Relaxed structures from a DFT study of a vacancy of Al next to interstitial H in Al2O3 (R-3c)

They can include metastable forms, forms that only their symmetry keeps from distorting, and reference structures, such as a clean host or a free molecule. Many lattices were held, and may come from another functional. Learned potentials proposed many of the starting structures, and made any amorphous part.

A supercell with the defect (75 Al, 1 H and 114 O atoms, net moment 2 μB), relaxed in HSE06:
190
Lattice="4.7596 10.9917 -4.3321 7.1393 -9.6178 -4.3321 -11.8989 -1.374 -4.3321" pbc="T T T"
Al -0.003 0.001 -11.073
Al -0.003 -2.743 -10.588
Al -2.393 1.37 -10.582
Al 2.379 1.371 -10.593
O -3.297 -0.033 -9.785
O 6.216 -0.003 -9.751
O 4.03 1.261 -9.756
O -3.101 2.868 -9.762
O 1.656 2.859 -9.75
O -0.899 4.113 -9.763
O -3.105 -5.389 -9.748
O -0.928 -4.115 -9.747
O -3.112 -2.866 -9.748
O 1.644 -2.823 -9.739
O -0.73 -1.261 -9.747
O 4.031 -1.26 -9.744
O 1.455 0.007 -9.743
O -0.732 1.26 -9.749
O -3.119 5.377 -9.725
Al -4.752 -5.495 -8.906
Al 0.031 -5.491 -8.937
Al -2.383 -1.382 -8.913
Al 2.379 -1.368 -8.901
Al 7.137 -1.372 -8.905
Al 0.023 2.729 -8.913
Al 4.757 2.746 -8.91
Al -2.383 6.879 -8.89
Al -4.807 2.688 -8.816
Al -2.281 4.115 -8.489
Al -4.752 -8.246 -8.422
Al -2.371 -4.128 -8.425
Al 2.355 -4.134 -8.412
Al -4.756 -0.006 -8.442
Al -0.004 -0.007 -8.425
Al 4.756 -0.003 -8.424
Al 9.518 -0.002 -8.418
Al 2.383 4.125 -8.425
Al -4.759 8.231 -8.412
O -3.991 1.454 -7.696
O -6.288 2.744 -7.704
O -3.995 4.144 -7.736
O -3.836 -9.619 -7.582
O -6.405 -8.362 -7.591
O -1.661 -8.356 -7.58
O -4.028 -6.757 -7.583
O 0.734 -6.766 -7.59
O -6.225 -5.5 -7.571
O -1.454 -5.5 -7.584
O 3.325 -5.503 -7.583
O -4.031 -4.235 -7.582
O 0.72 -4.225 -7.55
O 5.506 -4.222 -7.568
O -6.413 -2.634 -7.578
O -1.653 -2.637 -7.579
O 3.107 -2.643 -7.577
O 7.869 -2.632 -7.58
O -3.837 -1.38 -7.586
O 0.919 -1.37 -7.572
O 5.678 -1.376 -7.581
O 10.438 -1.371 -7.58
O -6.407 -0.109 -7.581
O -1.651 -0.119 -7.585
O 3.105 -0.113 -7.579
O 7.861 -0.115 -7.593
O 0.72 1.484 -7.58
O 5.482 1.481 -7.595
O 10.249 1.484 -7.588
O -1.462 2.749 -7.586
O 3.296 2.741 -7.594
O 8.063 2.744 -7.592
O 0.726 4.011 -7.585
O 5.485 4.007 -7.596
O -6.416 5.614 -7.579
O -1.631 5.606 -7.596
O 3.105 5.615 -7.591
O -3.844 6.855 -7.563
O 0.924 6.875 -7.583
O -6.414 8.138 -7.583
O -1.652 8.131 -7.581
O -4.03 9.727 -7.581
Al -7.15 -6.896 -6.763
Al -7.094 1.441 -6.799
Al -2.46 1.358 -6.814
Al -2.378 -6.864 -6.74
Al 2.378 -6.865 -6.738
Al -4.762 -2.745 -6.744
Al -0.005 -2.743 -6.732
Al 4.755 -2.742 -6.731
Al 9.522 -2.748 -6.738
Al 2.376 1.377 -6.739
Al 7.133 1.373 -6.747
Al -4.812 5.467 -6.653
Al 0.005 5.506 -6.737
Al 4.758 5.487 -6.741
Al -2.38 9.618 -6.738
Al -4.755 -5.491 -6.266
Al -0.004 -5.489 -6.269
Al -7.142 -1.355 -6.258
Al -2.382 -1.371 -6.264
Al 2.375 -1.375 -6.256
Al 7.138 -1.376 -6.257
Al -9.505 2.747 -6.265
Al 4.756 2.748 -6.263
Al -0.007 2.761 -6.267
Al -2.389 6.868 -6.26
Al 2.386 6.87 -6.259
Al 7.124 6.858 -6.257
Al 2.374 -9.62 -6.249
Al 4.766 -5.504 -6.232
H -5.25 2.22 -5.48
O 3.997 4.239 -5.467
O 4.031 -9.728 -5.424
O 1.652 -8.133 -5.424
O 6.416 -8.136 -5.415
O -0.922 -6.868 -5.421
O 3.838 -6.876 -5.414
O -3.11 -5.605 -5.417
O 1.653 -5.608 -5.423
O 6.417 -5.607 -5.404
O -5.493 -4.01 -5.417
O -0.732 -4.004 -5.41
O 4.031 -4.013 -5.412
O -8.06 -2.746 -5.41
O -3.305 -2.744 -5.415
O 1.456 -2.743 -5.405
O 6.215 -2.75 -5.409
O -10.244 -1.488 -5.415
O -5.487 -1.479 -5.413
O -0.734 -1.475 -5.411
O 4.025 -1.487 -5.41
O -7.855 0.123 -5.408
O -3.112 0.126 -5.421
O 1.64 0.115 -5.416
O 6.405 0.1 -5.418
O -10.435 1.372 -5.418
O -5.691 1.352 -5.395
O -0.954 1.408 -5.416
O 3.83 1.373 -5.418
O -7.852 2.638 -5.425
O -2.898 2.646 -5.4
O 1.64 2.636 -5.421
O 6.404 2.611 -5.449
O -0.722 4.246 -5.409
O -5.486 4.311 -5.371
O -3.287 5.494 -5.418
O 1.456 5.501 -5.419
O 6.225 5.492 -5.42
O -0.73 6.761 -5.417
O 4.032 6.762 -5.419
O 1.651 8.355 -5.417
O 6.413 8.354 -5.413
O 3.838 9.616 -5.413
Al 4.763 -8.249 -4.568
Al -2.38 -4.12 -4.574
Al 2.377 -4.124 -4.573
Al -9.513 -0.006 -4.579
Al -4.734 -0.028 -4.554
Al 0.006 -0.008 -4.56
Al 4.759 0.003 -4.571
Al 2.383 4.12 -4.581
Al 4.762 8.24 -4.567
Al -2.347 4.201 -4.518
Al 2.377 -6.875 -4.092
Al -4.761 -2.755 -4.095
Al 0 -2.752 -4.087
Al 4.759 -2.748 -4.085
Al -7.17 1.371 -4.082
Al 2.382 1.378 -4.09
Al 0.023 5.506 -4.089
Al 4.756 5.495 -4.103
Al -2.354 1.353 -4.044
O 3.106 -5.384 -3.259
O 0.921 -4.126 -3.252
O -6.21 0.001 -3.25
O -4.024 1.277 -3.273
O 0.725 1.26 -3.254
O 3.104 2.862 -3.256
O 3.097 5.389 -3.259
O -1.65 -2.857 -3.248
O 3.111 -2.866 -3.239
O -4.026 -1.262 -3.248
O 0.731 -1.265 -3.244
O -1.45 -0.011 -3.243
O 3.299 0.002 -3.247
O -1.638 2.862 -3.222
O 0.923 4.123 -3.249
Al -2.377 -1.384 -2.395
Al 2.385 -1.378 -2.399
Al 0.014 2.75 -2.399
Al 0.007 -0.005 -1.914

A supercell with the defect (75 Al, 1 H and 114 O atoms), relaxed in HSE06:
190
Lattice="4.7596 10.9917 -4.3321 7.1393 -9.6178 -4.3321 -11.8989 -1.374 -4.3321" pbc="T T T"
H -0.763 -0.053 -11.856
O 0.406 1.489 -11.292
Al -2.395 1.393 -10.681
Al 0.004 -2.582 -10.598
Al 2.294 1.302 -10.477
O -0.494 1.493 -10.111
O -3.267 0.031 -9.773
O -3.085 2.85 -9.762
O -3.108 -5.396 -9.734
O -0.922 -4.101 -9.748
O -3.114 -2.859 -9.733
O 1.66 -2.866 -9.74
O 4.047 -1.268 -9.746
O 6.209 -0.001 -9.748
O 4.024 1.258 -9.743
O 1.7 2.901 -9.696
O -0.918 4.159 -9.744
O -3.116 5.388 -9.75
O -0.753 -1.279 -9.641
O 1.577 -0.022 -9.563
Al -4.756 -5.482 -8.899
Al -0.007 -5.473 -8.921
Al -2.361 -1.361 -8.904
Al 2.424 -1.411 -8.872
Al 7.118 -1.386 -8.907
Al -4.748 2.749 -8.911
Al 4.757 2.74 -8.908
Al 0.061 2.844 -8.871
Al -2.404 6.889 -8.903
Al 0.095 -0.106 -8.512
Al 9.486 -0.069 -8.467
Al -4.856 -8.196 -8.38
Al -2.368 -4.108 -8.419
Al 2.376 -4.127 -8.434
Al -4.744 0.011 -8.435
Al 4.764 -0.001 -8.411
Al -2.377 4.136 -8.43
Al 2.413 4.138 -8.412
Al -4.837 8.238 -8.38
O -1.747 -8.407 -7.592
O -4.05 -6.752 -7.564
O 0.717 -6.763 -7.58
O -6.22 -5.484 -7.582
O -1.463 -5.505 -7.579
O 3.302 -5.501 -7.593
O -4.03 -4.227 -7.577
O 0.728 -4.243 -7.577
O 5.496 -4.244 -7.579
O 3.13 -2.658 -7.575
O -6.397 -2.632 -7.585
O 7.874 -2.646 -7.573
O -3.82 -1.355 -7.589
O 5.689 -1.383 -7.58
O 10.413 -1.379 -7.587
O -6.396 -0.112 -7.594
O -1.609 -0.066 -7.627
O 7.861 -0.119 -7.592
O -4.017 1.49 -7.591
O 0.716 1.491 -7.61
O 5.493 1.486 -7.581
O 10.169 1.461 -7.635
O -6.209 2.737 -7.587
O -1.437 2.738 -7.638
O 3.31 2.745 -7.571
O 8.05 2.732 -7.617
O -4.024 4.01 -7.589
O 0.747 4.031 -7.563
O 5.484 4.009 -7.583
O -6.413 5.561 -7.593
O -1.65 5.613 -7.58
O 3.114 5.613 -7.572
O -3.84 6.873 -7.584
O 0.918 6.872 -7.578
O -6.427 8.04 -7.636
O -1.673 8.151 -7.585
O -4.145 9.77 -7.571
O -1.661 -2.644 -7.534
O 0.955 -1.411 -7.527
O 3.163 -0.131 -7.511
Al 2.372 -6.87 -6.754
Al -2.356 1.37 -6.763
Al -2.387 -6.879 -6.728
Al -7.161 -6.84 -6.739
Al 0.004 -2.756 -6.727
Al 4.769 -2.753 -6.735
Al -4.742 -2.734 -6.741
Al 9.547 -2.745 -6.725
Al -7.117 1.374 -6.749
Al 2.379 1.359 -6.75
Al 7.138 1.366 -6.747
Al -4.792 5.504 -6.746
Al -0.003 5.505 -6.726
Al 4.764 5.497 -6.729
Al -2.42 9.627 -6.725
Al 2.355 -9.627 -6.274
Al -4.76 -5.469 -6.251
Al -0.003 -5.492 -6.262
Al 4.752 -5.491 -6.271
Al -7.117 -1.394 -6.282
Al -2.363 -1.373 -6.262
Al 7.155 -1.382 -6.259
Al 0.014 2.736 -6.253
Al 4.761 2.746 -6.256
Al -4.746 2.752 -6.264
Al -2.388 6.863 -6.263
Al 2.383 6.864 -6.254
Al 7.126 6.873 -6.261
Al 2.386 -1.379 -6.237
Al -9.526 2.741 -6.237
O 4.006 -9.739 -5.447
O 1.643 -8.135 -5.426
O 6.407 -8.146 -5.363
O -0.91 -6.868 -5.42
O 3.815 -6.867 -5.449
O -3.106 -5.593 -5.411
O 1.648 -5.607 -5.419
O 6.406 -5.61 -5.408
O -5.501 -3.993 -5.411
O -0.725 -4.011 -5.406
O 4.034 -4.017 -5.415
O 1.464 -2.753 -5.394
O -8.074 -2.722 -5.408
O -3.307 -2.739 -5.412
O 6.221 -2.75 -5.416
O -5.482 -1.478 -5.427
O -0.726 -1.48 -5.402
O 4.042 -1.493 -5.398
O -10.272 -1.448 -5.378
O -7.809 0.107 -5.435
O -3.096 0.114 -5.429
O 1.652 0.117 -5.402
O 6.429 0.116 -5.422
O -5.672 1.381 -5.42
O -0.915 1.378 -5.416
O 3.844 1.38 -5.399
O -7.876 2.622 -5.399
O -3.091 2.638 -5.431
O 1.656 2.633 -5.409
O 6.423 2.637 -5.425
O -5.488 4.222 -5.414
O -0.724 4.221 -5.416
O 4.032 4.225 -5.405
O -3.3 5.49 -5.42
O 1.458 5.49 -5.399
O 6.223 5.484 -5.427
O -0.734 6.747 -5.414
O 4.029 6.753 -5.414
O 1.627 8.343 -5.429
O 6.414 8.357 -5.447
O 3.812 9.609 -5.426
O -10.468 1.32 -5.324
Al -9.392 -0.017 -4.661
Al 4.704 -8.242 -4.647
Al -2.381 -4.11 -4.573
Al 2.381 -4.124 -4.571
Al -4.755 0.003 -4.589
Al 0.001 0.003 -4.568
Al 4.772 0.005 -4.582
Al -2.379 4.125 -4.582
Al 2.386 4.116 -4.559
Al 4.774 8.234 -4.546
Al 2.359 -6.862 -4.103
Al -4.773 -2.747 -4.093
Al 0.004 -2.747 -4.082
Al 4.76 -2.743 -4.093
Al -7.139 1.389 -4.082
Al -2.382 1.376 -4.107
Al 2.381 1.367 -4.09
Al 0.011 5.487 -4.078
Al 4.759 5.489 -4.084
O 5.383 -6.943 -3.307
O 3.094 -5.382 -3.255
O -1.656 -2.858 -3.252
O -4.045 -1.259 -3.263
O -6.247 0 -3.252
O -4.042 1.26 -3.269
O 0.919 -4.124 -3.247
O 3.117 -2.861 -3.249
O 0.731 -1.254 -3.236
O -1.461 0.011 -3.247
O 3.303 -0.001 -3.237
O 0.727 1.264 -3.229
O -1.652 2.849 -3.238
O 3.101 2.844 -3.217
O 0.923 4.1 -3.218
O 3.106 5.364 -3.238
Al -2.389 -1.372 -2.428
Al 2.386 -1.385 -2.394
Al -0.011 2.733 -2.387
Al -0.008 -0.013 -1.914
